Relaxed structures from a DFT study of one Ag atom on free-standing monolayer 1H-WS2 with two neighbouring empty S columns

They can include metastable forms and reference structures, such as a clean host or a free molecule. Learned potentials proposed many of the starting structures, and made any amorphous part.

A slab (AgS50W27, net moment 1 μB), relaxed in r2SCAN+rVV10:
78
Lattice="14.2655 8.2362 0 -14.2655 8.2362 0 0 0 17" pbc="T T F"
S 2.19 1.274 6.634
S -2.325 4.017 6.639
S 0.747 4.001 6.634
S -5.537 4.108 6.624
S 3.934 4.084 6.616
S 7.138 4.124 6.611
S -3.959 6.842 6.62
S -0.792 6.836 6.626
S 2.368 6.838 6.618
S -10.46 6.901 6.637
S -7.176 6.866 6.618
S 5.559 6.869 6.617
S 8.792 6.891 6.627
S -8.772 9.603 6.615
S -5.553 9.608 6.613
S -2.361 9.623 6.613
S 0.794 9.619 6.617
S 3.95 9.632 6.618
S 7.167 9.618 6.622
S 10.449 9.608 6.634
S -3.924 12.383 6.612
S 5.513 12.375 6.624
S -0.733 12.452 6.613
S 2.293 12.457 6.629
S -2.172 15.191 6.602
W -2.212 2.201 8.202
W 0.644 2.198 8.209
W 3.895 2.253 8.176
W -7.149 5.036 8.177
W -3.947 5.003 8.183
W -0.783 4.988 8.194
W 2.358 4.993 8.179
W 5.539 5.024 8.169
W -12.11 7.723 8.198
W -8.785 7.785 8.176
W -5.562 7.771 8.172
W -2.375 7.777 8.176
W 0.791 7.774 8.177
W 3.958 7.782 8.172
W 7.167 7.783 8.175
W 10.422 7.797 8.189
W -7.154 10.522 8.166
W -3.952 10.538 8.168
W 5.548 10.535 8.176
W 8.769 10.517 8.183
W -0.775 10.559 8.172
W 2.354 10.563 8.176
W -5.519 13.281 8.169
W -2.323 13.321 8.175
W 3.9 13.309 8.181
W 0.743 13.475 8.182
W -0.659 15.908 8.209
S -2.343 4.038 9.744
S -5.547 4.112 9.736
S 3.947 4.088 9.728
S 7.139 4.122 9.723
S 2.374 6.844 9.733
S -10.444 6.895 9.735
S -7.173 6.87 9.731
S -3.965 6.852 9.733
S -0.793 6.853 9.74
S 5.557 6.865 9.725
S 8.779 6.878 9.728
S -8.761 9.609 9.727
S -5.554 9.613 9.722
S -2.365 9.628 9.73
S 0.792 9.621 9.732
S 3.95 9.629 9.731
S 7.158 9.614 9.733
S 10.419 9.603 9.748
S -3.93 12.375 9.726
S -0.738 12.441 9.736
S 5.516 12.372 9.732
S 2.293 12.451 9.731
S 0.77 4.033 9.753
S -12.019 9.529 9.753
S -2.2 15.144 9.785
Ag -0.772 1.204 10.398

A slab (AgS50W27, net moment 1 μB), relaxed in r2SCAN+rVV10:
78
Lattice="14.2655 8.2362 0 -14.2655 8.2362 0 0 0 17" pbc="T T F"
S 2.198 1.282 6.635
S -2.33 4.017 6.63
S 0.747 3.986 6.638
S -5.537 4.137 6.617
S 3.931 4.097 6.616
S 7.142 4.143 6.612
S -0.791 6.846 6.625
S 2.359 6.847 6.619
S -10.426 6.906 6.634
S -7.158 6.891 6.619
S -3.948 6.864 6.618
S 5.545 6.881 6.614
S 8.763 6.906 6.613
S 12.071 7.019 6.603
S -8.761 9.624 6.617
S -5.537 9.638 6.617
S 0.79 9.646 6.625
S 3.946 9.645 6.62
S 7.154 9.638 6.614
S 10.418 9.635 6.613
S -2.352 9.656 6.623
S -3.901 12.428 6.627
S 5.525 12.391 6.626
S -0.719 12.504 6.634
S 2.317 12.473 6.64
W 0.634 2.147 8.199
W -2.224 2.166 8.182
W 3.899 2.269 8.177
W -3.94 5.016 8.176
W -0.789 4.981 8.182
W 2.35 4.995 8.177
W 5.536 5.039 8.167
W -7.137 5.057 8.178
W 8.744 5.075 8.17
W -12.039 7.718 8.21
W -8.762 7.805 8.18
W -5.546 7.795 8.173
W -2.367 7.797 8.177
W 0.787 7.786 8.178
W 3.949 7.792 8.173
W 7.151 7.803 8.169
W 10.375 7.823 8.176
W 13.448 7.973 8.209
W -7.143 10.544 8.17
W 5.548 10.55 8.177
W 8.758 10.544 8.173
W -3.941 10.574 8.175
W -0.772 10.595 8.184
W 2.36 10.576 8.184
W 3.929 13.323 8.195
W -2.301 13.386 8.189
W 0.801 13.479 8.203
S -2.336 4.019 9.731
S 0.75 4.003 9.737
S -5.537 4.134 9.733
S 3.942 4.103 9.728
S 7.14 4.144 9.723
S -0.792 6.849 9.733
S 2.364 6.848 9.732
S -7.15 6.893 9.733
S -3.951 6.865 9.731
S 5.549 6.878 9.723
S 8.753 6.904 9.727
S -8.75 9.633 9.729
S -5.541 9.64 9.726
S 0.789 9.636 9.737
S 3.953 9.635 9.734
S 7.156 9.633 9.73
S 10.406 9.635 9.736
S -2.36 9.651 9.734
S -3.918 12.423 9.728
S 2.327 12.447 9.745
S 5.539 12.382 9.74
S -0.739 12.481 9.749
S 2.244 1.321 9.754
S -10.387 6.91 9.754
S 12.016 7.018 9.785
Ag 0.656 15.229 10.397

A slab (AgS50W27, net moment 1 μB), relaxed in r2SCAN+rVV10:
78
Lattice="14.2655 8.2362 0 -14.2655 8.2362 0 0 0 17" pbc="T T F"
S -2.332 4.191 6.724
S 4.007 4.184 6.681
S 7.209 4.171 6.717
S -3.949 6.91 6.737
S 5.626 6.916 6.732
S 8.852 6.932 6.738
S -8.693 9.62 6.688
S -5.493 9.641 6.717
S -2.311 9.63 6.733
S 7.205 9.66 6.742
S -3.857 12.397 6.723
S -0.671 12.392 6.731
S -2.151 15.168 6.719
S 0.867 0.565 6.807
S 0.778 3.941 6.808
S -5.53 4.161 6.753
S 2.412 6.824 6.766
S -10.501 6.943 6.801
S -7.188 6.913 6.772
S -0.746 6.87 6.752
S 0.853 9.603 6.756
S 4.008 9.621 6.75
S 10.477 9.676 6.754
S 2.389 12.397 6.76
S 5.537 12.4 6.771
W 4.151 2.435 8.261
W -2.248 2.482 8.325
W 2.441 4.964 8.314
W -7.129 5.067 8.315
W -3.957 5.098 8.31
W -0.764 5.056 8.334
W 5.61 5.08 8.274
W -5.539 7.828 8.295
W -2.343 7.805 8.305
W 0.833 7.774 8.316
W 4.016 7.783 8.305
W 7.229 7.825 8.291
W 10.48 7.833 8.29
W -8.806 7.854 8.319
W -0.726 10.536 8.307
W 2.425 10.527 8.322
W 5.591 10.544 8.314
W -7.081 10.552 8.263
W -3.899 10.558 8.283
W 8.796 10.565 8.306
W -5.45 13.316 8.272
W -2.245 13.301 8.29
W 0.847 13.301 8.337
W 3.936 13.309 8.348
W -0.442 15.697 8.32
W 0.184 2.243 8.397
W -12.146 7.477 8.427
S 7.214 4.165 9.824
S -7.163 6.924 9.847
S 5.637 6.894 9.849
S 8.848 6.915 9.827
S -5.506 9.661 9.842
S -3.874 12.395 9.835
S 0.788 4.005 9.906
S -5.527 4.156 9.868
S -2.355 4.198 9.919
S 4.027 4.153 9.891
S 2.424 6.83 9.858
S -3.958 6.923 9.868
S -0.758 6.893 9.884
S -2.333 9.639 9.861
S 0.843 9.603 9.875
S 4.016 9.607 9.878
S 7.212 9.64 9.864
S -8.675 9.673 9.868
S 10.465 9.654 9.861
S -0.704 12.386 9.892
S 2.384 12.373 9.912
S 5.564 12.38 9.879
S -2.2 15.137 9.865
S -10.403 6.906 9.962
S 0.487 0.488 10.093
Ag -11.577 9.707 10.319

A slab (AgS50W27, net moment 1 μB), relaxed in r2SCAN+rVV10:
78
Lattice="14.2655 8.2362 0 -14.2655 8.2362 0 0 0 17" pbc="T T F"
Ag 0.502 15.211 6.608
S 0.729 4.043 7.144
S -10.36 6.85 7.14
S 2.412 12.337 7.134
S -5.535 4.141 7.185
S -2.366 4.093 7.17
S 3.962 4.079 7.17
S 2.378 6.816 7.198
S 5.581 6.844 7.204
S -7.15 6.898 7.194
S -3.959 6.895 7.196
S -0.8 6.864 7.195
S 8.805 6.897 7.222
S 12.108 7.038 7.244
S -8.739 9.629 7.172
S 0.798 9.604 7.191
S 3.986 9.576 7.182
S 7.175 9.601 7.189
S 10.39 9.645 7.177
S -5.527 9.656 7.215
S -2.356 9.656 7.207
S 5.581 12.337 7.165
S -7.093 12.373 7.222
S -3.868 12.441 7.244
S -0.719 12.457 7.196
S -12.093 9.467 7.321
W 0.493 2.247 8.728
W -2.296 2.278 8.734
W 3.912 2.257 8.681
W 2.354 4.948 8.738
W -7.131 5.046 8.739
W -3.956 5.049 8.747
W -0.802 5.002 8.742
W -12.048 7.435 8.735
W -8.782 7.798 8.732
W 0.797 7.763 8.748
W 2.403 10.508 8.735
W 5.573 10.511 8.742
W 8.753 10.548 8.747
W 0.963 13.34 8.7
W 3.982 13.254 8.714
W 5.549 5.015 8.766
W 8.775 5.074 8.783
W -5.55 7.807 8.76
W -2.37 7.806 8.761
W 3.976 7.751 8.752
W 7.177 7.783 8.762
W 10.414 7.854 8.774
W -7.138 10.535 8.769
W -3.923 10.579 8.777
W -0.752 10.569 8.754
W -2.25 13.396 8.792
W 13.492 8.242 8.857
S 0.744 3.983 10.315
S 3.919 4.035 10.286
S -5.543 4.144 10.306
S -2.356 4.077 10.308
S 7.155 4.132 10.326
S -10.414 6.844 10.31
S 2.375 6.804 10.297
S -7.174 6.89 10.297
S -3.96 6.881 10.318
S -0.788 6.851 10.308
S 5.567 6.852 10.317
S 8.794 6.915 10.326
S -8.809 9.61 10.286
S -5.536 9.64 10.325
S 0.815 9.61 10.303
S 3.98 9.593 10.305
S 7.168 9.619 10.313
S -2.337 9.653 10.325
S 10.398 9.671 10.319
S -3.871 12.432 10.331
S 2.408 12.378 10.3
S 5.561 12.351 10.296
S -0.647 12.474 10.293
S 12.086 7.06 10.38
S -13.209 8.787 10.392

A slab (AgS50W27, net moment 1 μB), relaxed in r2SCAN+rVV10:
78
Lattice="14.2655 8.2362 0 -14.2655 8.2362 0 0 0 17" pbc="T T F"
S 2.147 1.258 6.034
S -2.359 3.984 6.045
S 0.709 3.969 6.046
S -5.567 4.096 6.033
S 3.897 4.069 6.032
S 7.109 4.113 6.035
S -3.985 6.833 6.034
S -0.826 6.825 6.035
S 2.33 6.821 6.034
S 5.518 6.85 6.037
S -10.472 6.874 6.037
S -7.193 6.854 6.03
S 8.744 6.875 6.034
S 12.043 6.966 5.989
S -8.793 9.599 6.036
S -5.575 9.606 6.036
S -2.387 9.627 6.033
S 0.758 9.615 6.033
S 3.916 9.616 6.034
S 7.133 9.602 6.034
S 10.411 9.597 6.029
S -3.947 12.386 6.034
S 2.266 12.449 6.044
S 5.49 12.354 6.034
S -0.756 12.472 6.026
W -2.218 2.135 7.591
W 0.579 2.132 7.605
W 3.849 2.236 7.581
W -7.173 5.021 7.589
W -3.972 4.983 7.59
W -0.822 4.965 7.594
W 2.317 4.968 7.591
W 5.501 5.006 7.591
W 8.717 5.044 7.589
W -12.135 7.687 7.586
W -8.805 7.768 7.58
W -5.585 7.76 7.59
W -2.402 7.77 7.59
W 0.754 7.762 7.59
W 3.919 7.766 7.59
W 7.13 7.77 7.589
W 10.374 7.789 7.587
W 13.49 7.808 7.582
W -7.17 10.519 7.593
W -3.974 10.54 7.59
W 5.52 10.517 7.59
W 8.743 10.505 7.589
W -0.801 10.571 7.588
W 2.322 10.553 7.59
W -2.34 13.344 7.585
W 3.885 13.286 7.593
W 0.732 13.504 7.587
S -2.361 3.985 9.137
S 0.713 3.983 9.144
S -5.566 4.096 9.146
S 3.897 4.065 9.143
S 7.111 4.121 9.145
S -3.984 6.833 9.146
S -0.827 6.83 9.146
S 2.33 6.824 9.146
S -10.475 6.885 9.132
S -7.197 6.855 9.143
S 5.519 6.851 9.143
S 8.746 6.876 9.142
S -12.107 9.48 9.149
S -8.8 9.595 9.128
S -5.569 9.604 9.143
S -2.385 9.628 9.145
S 0.757 9.616 9.145
S 3.916 9.615 9.146
S 7.134 9.601 9.145
S 10.411 9.593 9.148
S -3.944 12.389 9.142
S 2.259 12.447 9.134
S 5.496 12.351 9.145
S -0.758 12.474 9.146
S 12.049 6.967 9.179
Ag -10.404 8.797 11.011

A slab (S50W27), relaxed in r2SCAN+rVV10:
77
Lattice="14.2655 8.2362 0 -14.2655 8.2362 0 0 0 17" pbc="T T F"
S 2.17 1.254 6.942
S -2.341 4.011 6.947
S 0.736 3.975 6.947
S -5.545 4.114 6.943
S 3.929 4.07 6.945
S 7.144 4.126 6.946
S -0.798 6.834 6.945
S 2.363 6.823 6.944
S -10.457 6.888 6.945
S -7.177 6.873 6.944
S -3.963 6.85 6.943
S 5.557 6.857 6.946
S 12.126 7.002 6.908
S -8.778 9.605 6.945
S -5.549 9.621 6.946
S -2.36 9.634 6.942
S 0.79 9.614 6.943
S 3.951 9.617 6.943
S 7.164 9.613 6.943
S 10.44 9.618 6.939
S 2.302 12.44 6.947
S 5.518 12.366 6.945
S -0.717 12.468 6.938
S 8.796 6.894 6.951
S -3.898 12.408 6.951
W 0.588 2.138 8.499
W -2.205 2.183 8.499
W 3.87 2.236 8.499
W -7.15 5.036 8.499
W -3.95 5.002 8.499
W -0.796 4.969 8.499
W 2.345 4.967 8.499
W 5.535 5.015 8.499
W 8.758 5.057 8.499
W -12.12 7.679 8.499
W -8.793 7.785 8.499
W -5.562 7.777 8.499
W -2.376 7.779 8.499
W 0.786 7.764 8.499
W 3.954 7.769 8.499
W 7.168 7.783 8.499
W 10.438 7.822 8.5
W 13.579 7.84 8.5
W -7.156 10.523 8.499
W 5.549 10.527 8.499
W 8.77 10.522 8.499
W -3.943 10.554 8.499
W -0.77 10.569 8.499
W 2.358 10.551 8.499
W 3.905 13.3 8.499
W -2.274 13.365 8.499
W 0.786 13.471 8.499
S 8.796 6.894 10.047
S -3.898 12.408 10.047
S 2.17 1.254 10.056
S -2.341 4.011 10.051
S 0.736 3.975 10.052
S -5.545 4.114 10.056
S 3.929 4.07 10.053
S 7.144 4.125 10.052
S -0.798 6.834 10.054
S 2.363 6.823 10.054
S -10.457 6.888 10.052
S -7.177 6.873 10.054
S -3.963 6.85 10.056
S 5.557 6.857 10.052
S 12.127 7.002 10.092
S -8.778 9.605 10.053
S -5.549 9.621 10.052
S -2.36 9.634 10.056
S 0.79 9.614 10.055
S 3.951 9.617 10.056
S 7.164 9.613 10.056
S 10.44 9.619 10.06
S 2.302 12.44 10.051
S 5.518 12.366 10.054
S -0.717 12.467 10.06
